Relaxed structures: I4/mmm La2O2Te(101) on F-43m GaAs(110)

4 cells of La2O2Te(101) on 5 of GaAs(110), with [11-1] along [1-1-2]; the film is strained by +3.5% and −3.3% in the plane and +0.2% along its normal. The learned potential PET-MAD placed the film on the substrate, for up to three pairs of terminations. DFT then relaxed up to 6 Å on each side of the interface, with the rest of the substrate held and the rest of the film rigid, and the same atoms of each slab alone.

The interface (60 As, 60 Ga, 40 La, 40 O and 20 Te atoms), relaxed in r2SCAN+rVV10:
220
Lattice="3.9949 5.6497 0 -11.9848 11.2994 0 0 0 57.6" pbc="T T F"
As -0.008 1.229 7.172
As -4.003 6.878 7.172
As -0.008 6.878 7.172
As -7.998 12.528 7.172
As -4.003 12.528 7.172
Ga -2.005 2.421 7.841
Ga -6 8.071 7.841
Ga -2.005 8.071 7.841
Ga -9.995 13.72 7.841
Ga -6 13.72 7.841
Ga -0.001 0.015 9.325
Ga -3.996 5.665 9.325
Ga -0.001 5.665 9.325
Ga -7.991 11.314 9.325
Ga -3.996 11.314 9.325
As -2 4.246 9.425
As 1.995 4.246 9.425
As -9.99 9.896 9.425
As -5.995 9.896 9.425
As -2 9.896 9.425
As -0.001 1.387 11.391
Ga -1.998 2.811 11.423
As -3.996 7.037 11.391
As -0.001 7.037 11.391
Ga -5.992 8.46 11.423
Ga -1.998 8.46 11.423
As -7.991 12.686 11.391
As -3.996 12.687 11.391
Ga -9.987 14.11 11.423
Ga -5.992 14.11 11.423
Ga 0 0 13.405
As -1.997 4.237 13.405
As 1.998 4.237 13.405
Ga -3.995 5.65 13.405
Ga 0 5.65 13.405
As -9.987 9.887 13.405
As -5.992 9.887 13.405
As -1.997 9.887 13.405
Ga -7.99 11.299 13.405
Ga -3.995 11.299 13.405
As 0 1.412 15.402
Ga -1.997 2.825 15.402
Ga 1.998 2.825 15.402
As -3.995 7.062 15.402
As 0 7.062 15.402
Ga -5.992 8.475 15.402
Ga -1.997 8.475 15.402
As -7.99 12.712 15.402
As -3.995 12.712 15.402
Ga -5.992 14.124 15.402
Ga 0 0 17.4
As -1.997 4.237 17.4
As 1.998 4.237 17.4
Ga -3.995 5.65 17.4
Ga 0 5.65 17.4
As -9.987 9.887 17.4
As -5.992 9.887 17.4
As -1.997 9.887 17.4
Ga -7.99 11.299 17.4
Ga -3.995 11.299 17.4
As 0 1.412 19.397
Ga -1.997 2.825 19.397
Ga 1.998 2.825 19.397
As -3.995 7.062 19.397
As 0 7.062 19.397
Ga -5.992 8.475 19.397
Ga -1.997 8.475 19.397
As -7.99 12.712 19.397
As -3.995 12.712 19.397
Ga -5.992 14.124 19.397
Ga 0 0 21.395
As -1.997 4.237 21.395
As 1.998 4.237 21.395
Ga -3.995 5.65 21.395
Ga 0 5.65 21.395
As -9.987 9.887 21.395
As -5.992 9.887 21.395
As -1.997 9.887 21.395
Ga -7.99 11.299 21.395
Ga -3.995 11.299 21.395
As 0 1.412 23.392
Ga -1.997 2.825 23.392
Ga 1.998 2.825 23.392
As -3.995 7.062 23.392
As 0 7.062 23.392
Ga -5.992 8.475 23.392
Ga -1.997 8.475 23.392
As -7.99 12.712 23.392
As -3.995 12.712 23.392
Ga -5.992 14.124 23.392
Ga -0.006 0.007 25.383
As -2.005 4.229 25.416
As 1.988 4.242 25.394
Ga -4.003 5.645 25.395
Ga -0.015 5.667 25.395
As -1.995 9.847 25.424
As -9.986 9.879 25.383
As -5.982 9.854 25.41
Ga -7.975 11.276 25.361
Ga -3.977 11.273 25.375
As -7.98 12.745 27.335
As -0.03 1.484 27.363
Ga 1.999 2.851 27.41
As -3.99 7.018 27.441
As -0.013 7.099 27.405
Ga -5.967 8.465 27.448
As -3.957 12.673 27.4
Ga -5.946 14.09 27.359
Ga -2.03 2.927 27.517
Ga -2.03 8.512 27.513
Ga -8.006 16.613 28.924
Ga -0.03 5.26 28.973
Ga -7.96 10.975 28.951
Ga -3.992 5.209 29.097
Ga -3.945 10.923 29.097
As -9.978 9.755 29.403
As -5.995 9.747 29.543
As 2.006 4.054 29.551
As -1.995 9.647 29.718
As -1.97 4.036 29.76
La -1.999 7.016 32.419
La 1.974 5.494 32.498
La -6.04 8.329 32.489
O 0.303 7.108 32.616
La -10.05 9.657 32.555
O -3.732 8.521 32.67
O -7.752 9.893 32.71
O -11.711 11.311 32.65
Te -4.699 5.291 33.457
Te -4.726 12.287 33.467
Te -0.739 3.948 33.616
Te -8.742 13.783 33.649
O 2.19 6.164 34.634
O -1.8 7.57 34.581
O -5.81 8.965 34.633
O -9.809 10.392 34.674
La 0.558 0.85 34.848
La 0.567 7.915 34.824
La -3.445 9.326 34.829
La -7.446 10.736 34.852
La -2.358 5.97 36.243
La 1.618 4.55 36.266
La -6.367 7.372 36.268
La -6.385 14.431 36.286
O -0.006 6.335 36.563
O -3.996 7.725 36.556
O -7.995 9.122 36.569
O -7.999 16.207 36.579
Te -1.107 2.881 37.548
Te -1.107 9.943 37.548
Te -5.102 11.356 37.548
Te -9.097 12.768 37.548
O 1.806 5.075 38.534
O -2.189 6.487 38.534
O -6.184 7.9 38.534
O -6.184 14.962 38.534
La 0.165 6.812 38.873
La -3.83 8.225 38.873
La -7.825 9.637 38.873
La -7.825 16.699 38.873
La 1.266 3.446 40.154
La -2.729 4.858 40.154
La -2.729 11.92 40.154
La -6.724 13.333 40.154
O -0.379 5.186 40.494
O -4.374 6.599 40.494
O -8.369 8.011 40.494
O -8.369 15.073 40.494
Te -1.467 1.736 41.48
Te -1.467 8.798 41.48
Te -5.462 10.21 41.48
Te -9.457 11.623 41.48
O 1.446 3.93 42.466
O -2.549 5.342 42.466
O -6.544 6.755 42.466
O -6.544 13.817 42.466
La -0.195 5.667 42.805
La -4.19 7.079 42.805
La -8.185 8.491 42.805
La -8.185 15.554 42.805
La 0.906 2.3 44.086
La -3.089 3.713 44.086
La -3.089 10.775 44.086
La -7.084 12.187 44.086
O -0.739 4.041 44.426
O -4.734 5.453 44.426
O -4.734 12.515 44.426
O -8.729 13.928 44.426
Te 2.168 6.24 45.412
Te -1.827 7.652 45.412
Te -5.822 9.065 45.412
Te -9.817 10.477 45.412
O 1.076 2.806 46.386
O -2.919 4.218 46.386
O -2.919 11.28 46.386
O -6.914 12.693 46.386
La -0.547 4.583 46.672
La -4.542 5.995 46.672
La -4.542 13.057 46.672
La -8.536 14.47 46.672
La 0.517 1.198 48.074
La 0.517 8.26 48.074
La -3.478 9.673 48.074
La -7.473 11.085 48.074
O -1.111 2.973 48.31
O -1.111 10.036 48.31
O -5.106 11.448 48.31
O -9.101 12.86 48.31
Te 1.821 5.245 49.42
Te -2.174 6.657 49.42
Te -6.169 8.07 49.42
Te -6.169 15.132 49.42
O 0.796 2.023 50.251
O -3.199 3.435 50.251
O -3.199 10.497 50.251
O -7.194 11.909 50.251
La -0.891 3.605 50.412
La -4.886 5.018 50.412
La -4.886 12.08 50.412
La -8.881 13.492 50.412

The strained slab of I4/mmm La2O2Te(101) alone (40 La, 40 O and 20 Te atoms), relaxed in r2SCAN+rVV10:
100
Lattice="3.9949 5.6497 0 -11.9848 11.2994 0 0 0 32" pbc="T T F"
La 1.964 5.499 7.038
La -2.03 6.912 7.038
La -6.025 8.324 7.038
La -10.02 9.736 7.038
O 0.276 7.083 7.173
O -3.719 8.495 7.173
O -7.714 9.908 7.173
O -11.709 11.32 7.173
Te -0.743 3.908 8.102
Te -4.738 5.32 8.102
Te -4.738 12.382 8.102
Te -8.733 13.795 8.102
O 2.187 6.15 9.136
O -1.808 7.562 9.136
O -5.803 8.974 9.136
O -9.798 10.387 9.136
La 0.56 0.859 9.366
La 0.56 7.921 9.366
La -3.435 9.333 9.366
La -7.429 10.746 9.366
La 1.623 4.539 10.787
La -2.372 5.951 10.787
La -6.367 7.364 10.787
La -6.367 14.426 10.787
O 0.001 6.319 11.082
O -3.994 7.732 11.082
O -7.989 9.144 11.082
O -7.989 16.206 11.082
Te -1.102 2.877 12.069
Te -1.102 9.939 12.069
Te -5.097 11.351 12.069
Te -9.092 12.764 12.069
O 1.811 5.071 13.054
O -2.184 6.483 13.054
O -6.179 7.896 13.054
O -6.179 14.958 13.054
La 0.17 6.808 13.393
La -3.825 8.22 13.393
La -7.82 9.633 13.393
La -7.82 16.695 13.393
La 1.271 3.441 14.675
La -2.724 4.854 14.675
La -2.724 11.916 14.675
La -6.719 13.328 14.675
O -0.375 5.182 15.014
O -4.37 6.595 15.014
O -8.365 8.007 15.014
O -8.365 15.069 15.014
Te -1.462 1.732 16
Te -1.462 8.794 16
Te -5.457 10.206 16
Te -9.452 11.619 16
O 1.451 3.926 16.986
O -2.544 5.338 16.986
O -6.539 6.75 16.986
O -6.539 13.813 16.986
La -0.19 5.662 17.325
La -4.185 7.075 17.325
La -8.18 8.487 17.325
La -8.18 15.55 17.325
La 0.911 2.296 18.607
La -3.084 3.708 18.607
La -3.084 10.771 18.607
La -7.079 12.183 18.607
O -0.735 4.037 18.946
O -4.73 5.449 18.946
O -4.73 12.511 18.946
O -8.725 13.924 18.946
Te 2.173 6.236 19.932
Te -1.822 7.648 19.932
Te -5.817 9.061 19.932
Te -9.812 10.473 19.932
O 1.081 2.802 20.906
O -2.914 4.214 20.906
O -2.914 11.276 20.906
O -6.909 12.688 20.906
La -0.542 4.579 21.192
La -4.537 5.991 21.192
La -4.537 13.053 21.192
La -8.532 14.466 21.192
La 0.522 1.194 22.594
La 0.522 8.256 22.594
La -3.473 9.668 22.594
La -7.468 11.081 22.594
O -1.106 2.969 22.83
O -1.106 10.031 22.83
O -5.101 11.444 22.83
O -9.096 12.856 22.83
Te 1.825 5.241 23.94
Te -2.17 6.653 23.94
Te -6.164 8.066 23.94
Te -6.164 15.128 23.94
O 0.801 2.018 24.771
O -3.194 3.431 24.771
O -3.194 10.493 24.771
O -7.189 11.905 24.771
La -0.886 3.601 24.932
La -4.881 5.014 24.932
La -4.881 12.076 24.932
La -8.876 13.488 24.932
